Relaxed structures: P-3m1 Ge2As2Te5(0001) on R-3m Bi2Se3(0001)

1 cell of Ge2As2Te5(0001) on 1 of Bi2Se3(0001), with [2-1-10] along [1-210]; the film is strained by +0.9% and +0.9% in the plane and −0.7% along its normal. The learned potential PET-MAD placed the film on the substrate, for up to three pairs of terminations. DFT then relaxed up to 6 Å on each side of the interface, with the rest of the substrate held and the rest of the film rigid, and the same atoms of each slab alone.

The interface (4 As, 6 Bi, 4 Ge, 9 Se and 10 Te atoms), relaxed in r2SCAN+rVV10:
33
Lattice="4.1476 0 0 -2.0738 3.5919 0 0 0 76.8" pbc="T T F"
Se 0.008 0.007 8.556
Bi 2.08 1.204 10.095
Se 0.005 2.398 12.031
Bi 0 0 13.951
Se 2.074 1.197 15.509
Se 0 2.395 18.256
Bi 0 0 19.815
Se 2.074 1.197 21.75
Bi 0 2.395 23.686
Se 0 0 25.244
Se 2.074 1.197 27.991
Bi 0 2.395 29.55
Se -2.072 3.589 31.476
Bi 2.071 1.195 33.406
Se 0.002 2.39 34.965
Te -2.053 3.576 37.854
As 2.082 1.19 39.378
Te 0.025 2.377 41.218
Ge -2.06 3.584 42.923
Te 2.087 1.187 44.687
Ge 0.014 2.387 46.451
Te -2.06 3.582 48.14
As 2.088 1.189 49.996
Te 0.014 2.385 51.512
Te -2.061 3.582 54.637
As 2.087 1.19 56.153
Te 0.013 2.385 58.01
Ge -2.06 3.584 59.697
Te 2.087 1.187 61.462
Ge 0.014 2.387 63.226
Te -2.055 3.582 64.91
As 2.087 1.192 66.722
Te 0.015 2.384 68.269

The strained slab of P-3m1 Ge2As2Te5(0001) alone (4 As, 4 Ge and 10 Te atoms), relaxed in r2SCAN+rVV10:
18
Lattice="4.1476 0 0 -2.0738 3.5919 0 0 0 44.8" pbc="T T F"
Te -2.042 3.568 7.184
As 2.091 1.184 8.705
Te 0.038 2.369 10.54
Ge -2.05 3.576 12.246
Te 2.098 1.179 14.01
Ge 0.024 2.379 15.774
Te -2.049 3.574 17.463
As 2.098 1.182 19.319
Te 0.025 2.377 20.835
Te -2.051 3.575 23.96
As 2.097 1.182 25.476
Te 0.024 2.377 27.333
Ge -2.05 3.576 29.021
Te 2.098 1.179 30.785
Ge 0.024 2.379 32.549
Te -2.045 3.575 34.233
As 2.098 1.184 36.046
Te 0.026 2.376 37.592
